Relaxed structures: Fm-3m CaSe(100) on Pm-3m SrZrO3(100)

1 cell of CaSe(100) on 1 of SrZrO3(100), with [01-1] along [010]; the film is strained by −1.1% and −1.1% in the plane and +0.6% along its normal. The learned potential PET-MAD placed the film on the substrate, for up to three pairs of terminations. DFT then relaxed up to 6 Å on each side of the interface, with the rest of the substrate held and the rest of the film rigid, and the same atoms of each slab alone.

The interface (7 Ca, 15 O, 7 Se, 5 Sr and 5 Zr atoms), relaxed in r2SCAN+rVV10:
39
Lattice="4.1398 0 0 0 4.1398 0 0 0 53.76" pbc="T T F"
Zr 2.068 2.065 7.445
O 0.002 2.064 7.459
O 2.075 4.136 7.458
Sr 4.132 4.134 9.279
O 2.075 2.068 9.399
O 0.004 2.07 11.485
Zr 2.071 2.069 11.491
O 2.084 4.139 11.488
Sr 0 0 13.536
O 2.07 2.07 13.536
O 2.07 0 15.606
O 0 2.07 15.606
Zr 2.07 2.07 15.606
Sr 0 0 17.676
O 2.07 2.07 17.676
O 2.07 0 19.746
O 0 2.07 19.746
Zr 2.07 2.07 19.746
Sr 4.139 0.027 21.757
O 2.074 2.045 21.807
O 0.005 2.064 23.849
O 2.077 4.134 23.849
Zr 2.074 2.072 23.915
Sr 0.004 0.019 25.613
O 2.078 2.032 25.975
Ca 2.079 2.045 28.338
Se 0.01 4.113 28.53
Se 2.082 2.042 31.403
Ca 0.012 4.112 31.462
Ca 2.082 2.042 34.395
Se 0.012 4.112 34.395
Se 2.082 2.042 37.373
Ca 0.012 4.112 37.373
Ca 2.082 2.042 40.351
Se 0.012 4.112 40.351
Se 2.082 2.042 43.3
Ca 0.015 4.114 43.338
Ca 2.083 2.042 46.206
Se 0.013 4.112 46.323

The strained slab of Fm-3m CaSe(100) alone (7 Ca and 7 Se atoms), relaxed in r2SCAN+rVV10:
14
Lattice="4.1398 0 0 0 4.1398 0 0 0 32" pbc="T T F"
Se 0.017 4.115 7.052
Ca 2.085 2.045 7.168
Ca 0.025 4.115 10.03
Se 2.093 2.044 10.07
Ca 2.092 2.043 13.02
Se 0.022 4.113 13.02
Se 2.092 2.043 15.998
Ca 0.022 4.113 15.998
Ca 2.092 2.043 18.976
Se 0.022 4.113 18.976
Se 2.092 2.043 21.925
Ca 0.025 4.114 21.963
Ca 2.093 2.043 24.831
Se 0.023 4.112 24.948

The interface (7 Ca, 15 O, 7 Se, 5 Sr and 5 Zr atoms), relaxed in r2SCAN+rVV10:
39
Lattice="4.1398 0 0 0 4.1398 0 0 0 53.76" pbc="T T F"
O 2.052 2.053 7.376
Sr 0.012 0.011 7.687
Zr 2.069 2.069 9.401
O 4.137 2.063 9.458
O 2.067 4.137 9.457
O 2.069 2.069 11.533
Sr 0 4.137 11.593
O 2.07 0 13.588
O 0 2.07 13.588
Zr 2.07 2.07 13.588
Sr 0 0 15.658
O 2.07 2.07 15.658
O 2.07 0 17.728
O 0 2.07 17.728
Zr 2.07 2.07 17.728
Sr 0 0 19.798
O 2.07 2.07 19.798
O 0.001 2.054 21.862
Zr 2.071 2.07 21.859
O 2.073 4.136 21.86
O 2.071 2.061 23.934
Sr 4.138 0.025 23.97
O 0.001 2.036 25.941
O 2.073 4.135 25.936
Zr 2.07 2.073 25.959
Ca 4.137 0.032 28.239
Se 2.068 2.096 28.695
Se 4.138 0.031 31.452
Ca 2.068 2.101 31.566
Ca 4.138 0.034 34.474
Se 2.068 2.104 34.474
Se 4.138 0.034 37.452
Ca 2.068 2.104 37.452
Ca 4.138 0.034 40.43
Se 2.068 2.104 40.43
Se 4.137 0.034 43.379
Ca 2.071 2.106 43.417
Ca 4.138 0.034 46.285
Se 2.068 2.104 46.402
